Relaxed structures from a DFT study of the etch step (*O)(*Si)(*SiH)SiH + H(g) → (*Si)(*SiH)SiH2 + *O• (H• breaking the Si-O back bond, from the Si side; O inserted in one of its back bonds) on Si(100)-(2×1), with one H on each dimer atom

They can include metastable forms, forms that only their symmetry keeps from distorting, and reference structures, such as a clean host or a free molecule. Many lattices were held, and may come from another functional. Learned potentials proposed many of the starting structures, and made any amorphous part.

A slab (25 H, 1 O and 56 Si atoms, net moment 1 μB), relaxed in r2SCAN+rVV10 with the first 32 atoms held:
82
Lattice="10.8715 0 0 0 10.8715 0 0 0 22.5" pbc="T T F"
H 0.806 0.806 6.005
H 6.239 0.804 6
H 1.912 1.912 6.005
H 7.35 1.914 6
H 3.524 3.524 6.005
H 8.957 3.522 6
H 4.63 4.63 6.005
H 10.068 4.632 6
H 0.804 6.239 6
H 6.242 6.242 6.005
H 7.348 7.348 6.005
H 1.914 7.35 6
H 3.522 8.957 6
H 8.959 8.959 6.005
H 4.632 10.068 6
H 10.066 10.066 6.005
Si 0 0 6.928
Si 5.436 0 6.928
Si 2.718 2.718 6.928
Si 8.154 2.718 6.928
Si 0 5.436 6.928
Si 5.436 5.436 6.928
Si 2.718 8.154 6.928
Si 8.154 8.154 6.928
Si 4.077 1.359 8.287
Si 9.513 1.359 8.287
Si 1.359 4.077 8.287
Si 6.795 4.077 8.287
Si 4.077 6.795 8.287
Si 9.513 6.795 8.287
Si 1.359 9.513 8.287
Si 6.795 9.513 8.287
Si 8.133 0.02 9.64
Si 5.482 2.671 9.623
Si 10.867 2.737 9.639
Si 2.684 5.47 9.639
Si 0 8.154 9.634
Si 5.415 8.163 9.646
Si 8.167 5.419 9.652
Si 2.739 10.854 9.654
Si 4.095 4.059 10.85
Si 9.498 9.524 10.942
Si 1.376 1.38 10.951
Si 6.769 6.779 10.956
Si 6.809 1.343 11.085
Si 9.537 4.082 11.056
Si 1.328 6.831 11.056
Si 4.074 9.494 11.074
Si 0.001 0.023 12.248
Si 2.781 2.761 12.237
Si 5.394 5.366 12.244
Si 8.122 8.158 12.253
Si 8.207 2.716 12.44
Si 10.855 5.476 12.461
Si 2.686 8.159 12.475
Si 5.434 10.838 12.466
Si 1.632 4.246 13.645
Si 4.034 1.419 13.707
Si 9.651 1.356 13.743
Si 6.766 4.104 13.677
Si 3.904 6.496 13.667
Si 9.405 6.883 13.739
Si 1.275 9.618 13.741
Si 6.79 9.372 13.759
O 2.769 5.363 14.234
Si 2.22 0.564 14.936
Si 0.64 2.394 14.924
Si 7.596 5.917 14.927
Si 5.756 7.485 14.941
Si 10.34 8.686 14.94
Si 8.636 10.389 14.936
Si 5.424 2.757 15.045
H 6.336 1.855 15.818
H 2.602 0.201 16.333
H 0.229 2.7 16.327
H 7.967 5.524 16.319
H 5.465 7.903 16.344
H 10.711 8.314 16.337
H 8.287 10.751 16.342
Si 4.403 4.206 16.558
H 2.951 4.019 16.809
H 5.134 4.263 17.853

A slab (25 H, 1 O and 56 Si atoms, net moment 1 μB), relaxed in r2SCAN+rVV10 with the first 32 atoms held:
82
Lattice="10.8715 0 0 0 10.8715 0 0 0 25" pbc="T T F"
H 0.806 0.806 6.005
H 6.239 0.804 6
H 1.912 1.912 6.005
H 7.35 1.914 6
H 3.524 3.524 6.005
H 8.957 3.522 6
H 4.63 4.63 6.005
H 10.068 4.632 6
H 0.804 6.239 6
H 6.242 6.242 6.005
H 7.348 7.348 6.005
H 1.914 7.35 6
H 3.522 8.957 6
H 8.959 8.959 6.005
H 4.632 10.068 6
H 10.066 10.066 6.005
Si 0 0 6.928
Si 5.436 0 6.928
Si 2.718 2.718 6.928
Si 8.154 2.718 6.928
Si 0 5.436 6.928
Si 5.436 5.436 6.928
Si 2.718 8.154 6.928
Si 8.154 8.154 6.928
Si 4.077 1.359 8.287
Si 9.513 1.359 8.287
Si 1.359 4.077 8.287
Si 6.795 4.077 8.287
Si 4.077 6.795 8.287
Si 9.513 6.795 8.287
Si 1.359 9.513 8.287
Si 6.795 9.513 8.287
Si 8.128 0.023 9.641
Si 5.457 2.695 9.642
Si 10.856 2.739 9.646
Si 8.179 5.411 9.645
Si 2.692 5.459 9.644
Si 0.024 8.125 9.641
Si 5.415 8.163 9.644
Si 2.735 10.866 9.635
Si 1.366 1.371 10.939
Si 4.068 4.072 10.916
Si 6.781 6.769 10.933
Si 9.504 9.501 10.908
Si 4.07 9.517 11.045
Si 6.79 1.357 11.081
Si 9.523 4.074 11.081
Si 1.355 6.789 11.087
Si 8.146 8.139 12.229
Si 10.863 10.863 12.216
Si 2.737 2.732 12.27
Si 5.406 5.407 12.262
Si 2.708 8.187 12.448
Si 8.154 2.722 12.472
Si 0.005 5.427 12.503
Si 5.428 10.843 12.46
Si 4.217 6.85 13.637
Si 9.568 1.261 13.698
Si 4.009 1.389 13.721
Si 6.718 4.133 13.735
Si 9.426 6.863 13.725
Si 6.872 9.432 13.714
Si 1.267 9.585 13.711
Si 1.401 3.962 13.768
Si 2.197 0.485 14.941
Si 0.463 2.156 14.944
O 2.366 4.775 14.855
Si 7.637 5.937 14.947
Si 10.354 8.657 14.935
Si 8.653 10.359 14.929
Si 5.179 2.934 15.044
Si 5.957 7.659 14.955
Si 3.489 4.298 15.977
H 5.883 2.236 16.164
H 2.576 0.1 16.333
H 0.069 2.529 16.335
H 8.019 5.565 16.341
H 5.573 8.046 16.344
H 10.735 8.288 16.33
H 8.278 10.749 16.32
H 4.039 5.52 16.614
H 2.795 3.497 17.025

A slab (25 H, 1 O and 56 Si atoms, net moment 1 μB), relaxed in r2SCAN+rVV10 with the first 32 atoms held:
82
Lattice="10.8715 0 0 0 10.8715 0 0 0 25" pbc="T T F"
H 0.806 0.806 6.005
H 6.239 0.804 6
H 1.912 1.912 6.005
H 7.35 1.914 6
H 3.524 3.524 6.005
H 8.957 3.522 6
H 4.63 4.63 6.005
H 10.068 4.632 6
H 0.804 6.239 6
H 6.242 6.242 6.005
H 7.348 7.348 6.005
H 1.914 7.35 6
H 3.522 8.957 6
H 8.959 8.959 6.005
H 4.632 10.068 6
H 10.066 10.066 6.005
Si 0 0 6.928
Si 5.436 0 6.928
Si 2.718 2.718 6.928
Si 8.154 2.718 6.928
Si 0 5.436 6.928
Si 5.436 5.436 6.928
Si 2.718 8.154 6.928
Si 8.154 8.154 6.928
Si 4.077 1.359 8.287
Si 9.513 1.359 8.287
Si 1.359 4.077 8.287
Si 6.795 4.077 8.287
Si 4.077 6.795 8.287
Si 9.513 6.795 8.287
Si 1.359 9.513 8.287
Si 6.795 9.513 8.287
Si 8.13 0.021 9.637
Si 5.45 2.698 9.643
Si 10.858 2.735 9.639
Si 8.163 5.418 9.629
Si 2.701 5.457 9.643
Si 0.034 8.121 9.638
Si 5.41 8.18 9.648
Si 2.737 10.86 9.657
Si 4.08 4.084 10.932
Si 6.795 6.797 10.919
Si 9.522 9.508 10.893
Si 1.374 1.388 10.951
Si 9.492 4.066 11.037
Si 6.776 1.346 11.07
Si 1.367 6.782 11.085
Si 4.07 9.513 11.097
Si 5.459 5.419 12.247
Si 8.157 8.169 12.216
Si 0.016 10.85 12.211
Si 2.715 2.781 12.294
Si 8.163 2.688 12.438
Si 10.822 5.429 12.429
Si 5.417 0.02 12.505
Si 2.731 8.133 12.504
Si 9.542 1.208 13.673
Si 1.232 3.942 13.731
Si 6.8 4.145 13.699
Si 4.228 6.74 13.738
Si 9.459 6.893 13.689
Si 6.875 9.445 13.709
Si 1.304 9.593 13.721
Si 3.996 1.493 13.768
Si 0.397 2.118 14.922
Si 7.71 5.945 14.916
Si 6.018 7.648 14.934
Si 10.384 8.661 14.93
Si 8.653 10.331 14.933
Si 2.194 0.525 14.953
O 1.924 4.805 14.96
Si 5.065 3.31 15.053
Si 3.499 5.161 15.298
H 5.306 4.909 15.629
H 0.012 2.544 16.298
H 8.094 5.554 16.304
H 5.626 8.007 16.328
H 10.751 8.264 16.32
H 8.287 10.745 16.319
H 2.545 0.137 16.351
H 5.482 2.759 16.374
H 3.479 5.591 16.716

A slab (25 H, 1 O and 56 Si atoms, net moment 1 μB), relaxed in r2SCAN+rVV10 with the first 32 atoms held:
82
Lattice="10.8715 0 0 0 10.8715 0 0 0 25" pbc="T T F"
H 0.806 0.806 6.005
H 6.239 0.804 6
H 1.912 1.912 6.005
H 7.35 1.914 6
H 3.524 3.524 6.005
H 8.957 3.522 6
H 4.63 4.63 6.005
H 10.068 4.632 6
H 0.804 6.239 6
H 6.242 6.242 6.005
H 7.348 7.348 6.005
H 1.914 7.35 6
H 3.522 8.957 6
H 8.959 8.959 6.005
H 4.632 10.068 6
H 10.066 10.066 6.005
Si 0 0 6.928
Si 5.436 0 6.928
Si 2.718 2.718 6.928
Si 8.154 2.718 6.928
Si 0 5.436 6.928
Si 5.436 5.436 6.928
Si 2.718 8.154 6.928
Si 8.154 8.154 6.928
Si 4.077 1.359 8.287
Si 9.513 1.359 8.287
Si 1.359 4.077 8.287
Si 6.795 4.077 8.287
Si 4.077 6.795 8.287
Si 9.513 6.795 8.287
Si 1.359 9.513 8.287
Si 6.795 9.513 8.287
Si 8.128 0.024 9.641
Si 5.457 2.695 9.643
Si 10.856 2.74 9.645
Si 8.179 5.411 9.644
Si 2.693 5.459 9.643
Si 0.024 8.125 9.64
Si 5.417 8.164 9.643
Si 2.735 10.865 9.636
Si 1.368 1.373 10.936
Si 4.068 4.072 10.916
Si 6.783 6.771 10.932
Si 9.507 9.503 10.906
Si 4.074 9.519 11.047
Si 6.791 1.359 11.082
Si 9.522 4.075 11.079
Si 1.356 6.789 11.085
Si 8.148 8.144 12.226
Si 10.865 10.867 12.214
Si 2.734 2.735 12.269
Si 5.407 5.41 12.259
Si 2.708 8.187 12.448
Si 8.155 2.725 12.472
Si 0 5.431 12.498
Si 5.431 10.848 12.463
Si 4.221 6.854 13.633
Si 9.574 1.267 13.696
Si 4.01 1.397 13.721
Si 6.719 4.14 13.733
Si 9.427 6.869 13.722
Si 6.88 9.439 13.713
Si 1.27 9.59 13.708
Si 1.396 3.971 13.762
O 2.367 4.797 14.835
Si 2.198 0.49 14.94
Si 0.466 2.162 14.943
Si 7.638 5.944 14.944
Si 5.96 7.667 14.949
Si 10.359 8.66 14.932
Si 8.662 10.365 14.929
Si 5.172 2.952 15.042
Si 3.465 4.295 15.971
H 5.86 2.26 16.175
H 2.573 0.103 16.332
H 0.068 2.53 16.335
H 8.019 5.569 16.338
H 5.569 8.053 16.335
H 10.746 8.287 16.324
H 8.287 10.753 16.321
H 3.975 5.501 16.669
H 2.752 3.442 16.964

A slab (25 H, 1 O and 56 Si atoms, net moment 1 μB), relaxed in r2SCAN+rVV10 with the first 32 atoms held:
82
Lattice="10.8715 0 0 0 10.8715 0 0 0 25" pbc="T T F"
H 0.806 0.806 6.005
H 6.239 0.804 6
H 1.912 1.912 6.005
H 7.35 1.914 6
H 3.524 3.524 6.005
H 8.957 3.522 6
H 4.63 4.63 6.005
H 10.068 4.632 6
H 0.804 6.239 6
H 6.242 6.242 6.005
H 7.348 7.348 6.005
H 1.914 7.35 6
H 3.522 8.957 6
H 8.959 8.959 6.005
H 4.632 10.068 6
H 10.066 10.066 6.005
Si 0 0 6.928
Si 5.436 0 6.928
Si 2.718 2.718 6.928
Si 8.154 2.718 6.928
Si 0 5.436 6.928
Si 5.436 5.436 6.928
Si 2.718 8.154 6.928
Si 8.154 8.154 6.928
Si 4.077 1.359 8.287
Si 9.513 1.359 8.287
Si 1.359 4.077 8.287
Si 6.795 4.077 8.287
Si 4.077 6.795 8.287
Si 9.513 6.795 8.287
Si 1.359 9.513 8.287
Si 6.795 9.513 8.287
Si 8.132 0.02 9.64
Si 5.482 2.671 9.623
Si 10.868 2.737 9.642
Si 2.685 5.469 9.64
Si 0 8.154 9.635
Si 5.415 8.163 9.645
Si 8.168 5.418 9.653
Si 2.738 10.855 9.655
Si 4.095 4.058 10.853
Si 9.497 9.524 10.943
Si 1.377 1.381 10.955
Si 6.769 6.779 10.956
Si 6.809 1.344 11.086
Si 9.538 4.081 11.06
Si 1.329 6.829 11.056
Si 4.075 9.494 11.074
Si 0 0.023 12.25
Si 2.785 2.76 12.245
Si 5.393 5.366 12.244
Si 8.123 8.156 12.253
Si 8.206 2.716 12.444
Si 10.859 5.474 12.466
Si 2.687 8.159 12.475
Si 5.436 10.836 12.466
Si 4.039 1.413 13.711
Si 9.652 1.355 13.749
Si 6.762 4.106 13.68
Si 1.638 4.247 13.654
Si 3.905 6.497 13.668
Si 9.406 6.88 13.741
Si 1.276 9.616 13.741
Si 6.792 9.37 13.759
O 2.775 5.364 14.244
Si 2.223 0.559 14.939
Si 0.643 2.391 14.93
Si 7.596 5.917 14.931
Si 5.758 7.489 14.941
Si 10.342 8.683 14.941
Si 8.639 10.386 14.939
Si 5.44 2.74 15.05
H 6.374 1.841 15.801
H 2.604 0.193 16.335
H 0.235 2.696 16.334
H 7.965 5.524 16.323
H 5.464 7.903 16.346
H 10.71 8.315 16.34
H 8.291 10.741 16.346
Si 4.379 4.103 16.613
H 2.917 3.9 16.786
H 5.047 4.076 17.942

A slab (25 H, 1 O and 56 Si atoms, net moment 1 μB), relaxed in r2SCAN+rVV10 with the first 32 atoms held:
82
Lattice="10.8715 0 0 0 10.8715 0 0 0 22.5" pbc="T T F"
H 0.806 0.806 6.005
H 6.239 0.804 6
H 1.912 1.912 6.005
H 7.35 1.914 6
H 3.524 3.524 6.005
H 8.957 3.522 6
H 4.63 4.63 6.005
H 10.068 4.632 6
H 0.804 6.239 6
H 6.242 6.242 6.005
H 7.348 7.348 6.005
H 1.914 7.35 6
H 3.522 8.957 6
H 8.959 8.959 6.005
H 4.632 10.068 6
H 10.066 10.066 6.005
Si 0 0 6.928
Si 5.436 0 6.928
Si 2.718 2.718 6.928
Si 8.154 2.718 6.928
Si 0 5.436 6.928
Si 5.436 5.436 6.928
Si 2.718 8.154 6.928
Si 8.154 8.154 6.928
Si 4.077 1.359 8.287
Si 9.513 1.359 8.287
Si 1.359 4.077 8.287
Si 6.795 4.077 8.287
Si 4.077 6.795 8.287
Si 9.513 6.795 8.287
Si 1.359 9.513 8.287
Si 6.795 9.513 8.287
Si 8.132 0.02 9.639
Si 5.482 2.67 9.623
Si 10.867 2.737 9.641
Si 2.684 5.469 9.639
Si 0 8.154 9.634
Si 5.415 8.162 9.646
Si 8.167 5.418 9.652
Si 2.738 10.855 9.654
Si 4.094 4.058 10.85
Si 9.497 9.524 10.941
Si 1.376 1.381 10.953
Si 6.768 6.777 10.956
Si 6.809 1.343 11.086
Si 9.537 4.081 11.059
Si 1.328 6.83 11.055
Si 4.073 9.493 11.073
Si -0.001 0.023 12.247
Si 2.784 2.761 12.241
Si 5.393 5.365 12.243
Si 8.122 8.157 12.251
Si 8.204 2.716 12.443
Si 10.858 5.475 12.464
Si 2.686 8.159 12.474
Si 5.434 10.836 12.464
Si 4.037 1.415 13.709
Si 9.65 1.355 13.745
Si 6.76 4.104 13.682
Si 1.637 4.247 13.651
Si 3.904 6.497 13.666
Si 9.405 6.881 13.737
Si 1.274 9.616 13.739
Si 6.79 9.37 13.756
O 2.775 5.363 14.239
Si 2.221 0.56 14.935
Si 0.642 2.392 14.926
Si 7.596 5.917 14.928
Si 5.757 7.488 14.939
Si 10.34 8.685 14.938
Si 8.636 10.387 14.935
Si 5.433 2.743 15.054
H 6.365 1.842 15.803
H 2.604 0.193 16.331
H 0.231 2.697 16.33
H 7.97 5.526 16.319
H 5.464 7.907 16.343
H 10.707 8.316 16.337
H 8.287 10.744 16.341
Si 4.375 4.108 16.616
H 2.908 3.926 16.771
H 5.027 4.05 17.953
